Relaxed structures from a DFT study of gaseous dioxane; name: 1,4-dioxane

They can include metastable forms and fragments. An ion may have rearranged or come apart. Learned potentials proposed many of the starting structures.

The neutral form of the molecule with SMILES C1COCCO1 (4 C, 8 H and 2 O atoms, singlet), relaxed in ωB97X-D3(BJ):
14
pbc="F F F"
C 1.362 0.272 -0.1
C 0.803 -1.138 0.025
O -0.502 -1.21 -0.53
C -1.362 -0.272 0.1
C -0.803 1.138 -0.025
O 0.502 1.21 0.53
H 1.483 0.53 -1.17
H 2.342 0.349 0.395
H 0.775 -1.434 1.093
H 1.428 -1.858 -0.525
H -2.342 -0.349 -0.395
H -1.483 -0.53 1.17
H -0.775 1.434 -1.093
H -1.428 1.858 0.525

The cation of the molecule with SMILES C1COCCO1 (4 C, 8 H and 2 O atoms, charge +1, doublet), relaxed in ωB97X-D3(BJ):
14
pbc="F F F"
C 1.377 0.311 -0.112
C 0.793 -1.172 0.041
O -0.464 -1.126 -0.54
C -1.377 -0.312 0.112
C -0.792 1.173 -0.041
O 0.464 1.126 0.54
H 1.459 0.537 -1.186
H 2.342 0.364 0.41
H 0.759 -1.417 1.114
H 1.429 -1.861 -0.533
H -2.342 -0.364 -0.41
H -1.459 -0.537 1.186
H -0.759 1.417 -1.114
H -1.429 1.861 0.533

The neutral form of the molecule with SMILES [CH]1COCCO1 (4 C, 7 H and 2 O atoms, doublet), relaxed in ωB97X-D3(BJ):
13
pbc="F F F"
C 1.137 -0.953 -0.069
C 1.328 0.533 -0.068
O 0.269 1.21 0.595
C -0.975 0.799 0.058
C -1.167 -0.695 0.254
O -0.108 -1.436 -0.36
H 1.935 -1.608 -0.432
H 1.398 0.918 -1.112
H 2.265 0.797 0.446
H -1.029 1.051 -1.02
H -1.763 1.357 0.588
H -1.188 -0.931 1.332
H -2.101 -1.042 -0.212

The cation of the molecule with SMILES [CH]1COCCO1 (4 C, 7 H and 2 O atoms, charge +1, singlet), relaxed in ωB97X-D3(BJ):
13
pbc="F F F"
C 1.079 -0.884 -0.297
C 1.318 0.553 -0.046
O 0.249 1.212 0.552
C -0.999 0.792 0.015
C -1.208 -0.666 0.35
O -0.022 -1.449 -0.125
H 1.879 -1.536 -0.685
H 1.615 0.98 -1.034
H 2.217 0.64 0.594
H -1.037 0.961 -1.077
H -1.786 1.396 0.487
H -1.252 -0.862 1.43
H -2.054 -1.137 -0.165

The anion of the molecule with SMILES [CH]1COCCO1 (4 C, 7 H and 2 O atoms, charge -1, singlet), relaxed in ωB97X-D3(BJ):
13
pbc="F F F"
C 0.894 1.353 -0.202
C 1.465 0.035 0.16
O 0.544 -0.928 0.856
C -0.613 -1.056 0.071
C -1.234 0.299 -0.276
O -0.344 1.125 -0.978
H 0.58 1.882 0.73
H 1.814 -0.528 -0.733
H 2.306 0.153 0.863
H -1.342 -1.679 0.627
H -0.377 -1.582 -0.883
H -2.135 0.134 -0.905
H -1.559 0.79 0.67
